Relaxed structures: Y2Pt6Si

In Y2Pt6Si, a fraction x of the Pt atoms was replaced by Pd. Every composition used one cell of 9 atoms with 6 of these sites, and the atoms and the lattice relaxed.

Y2Pt6Si (R-3m), relaxed in PBEsol (GPAW):
{"group": "R-3m", "cell": {"a": 5.58, "c": 17.289}, "sites": [["Pt", "18h", 0.0026, 0.5013, 0.232], ["Si", "3a", 0, 0, 0], ["Y", "6c", 0, 0, 0.2809]]}

Y2Pd2Pt4Si (C2/m), relaxed in PBEsol (GPAW):
{"group": "C2/m", "cell": {"a": 9.763, "b": 5.587, "c": 6.566, "beta": 120.15}, "sites": [["Pd", "4i", 0.2315, 0.5, 0.6883], ["Pt", "8j", 0.0116, 0.2531, 0.2988], ["Si", "2a", 0, 0, 0], ["Y", "4i", 0.2194, 0.5, 0.1686]]}

Y2Pd3Pt3Si (P1), relaxed in PBEsol (GPAW):
9
Lattice="2.8395 1.6264 5.6638 -2.7837 1.6109 5.6407 0.0144 -3.2448 5.6543" pbc="T T T"
Y -0.008 -0.014 4.672
Si 0.014 -3.219 5.658
Pt -1.329 0.789 7.323
Pt 0.054 -1.591 7.365
Pd 1.451 0.798 7.407
Pd -1.379 -0.815 9.553
Pt 1.396 -0.808 9.636
Pd 0.015 1.602 9.594
Y 0.08 -0.017 12.281

Y2Pd5PtSi (Cm), relaxed in PBEsol (GPAW):
{"group": "Cm", "cell": {"a": 9.743, "b": 5.636, "c": 6.465, "beta": 119.81}, "sites": [["Pd", "2a", 0.2691, 0, 0.2977], ["Pd", "4b", 0.0193, 0.2541, 0.3048], ["Pd", "4b", 0.4819, 0.2463, 0.6954], ["Pt", "2a", 0.2288, 0.5, 0.7019], ["Si", "2a", 0.4972, 0.5, 0.9993], ["Y", "2a", 0.2297, 0.5, 0.1806], ["Y", "2a", 0.2728, 0, 0.82]]}

Y2Pd6Si (R-3m), unstable to distortion according to a learned potential, relaxed in PBEsol (GPAW):
{"group": "R-3m", "cell": {"a": 5.635, "c": 16.77}, "sites": [["Pd", "18h", 0.0055, 0.5027, 0.2326], ["Si", "3a", 0, 0, 0], ["Y", "6c", 0, 0, 0.2721]]}
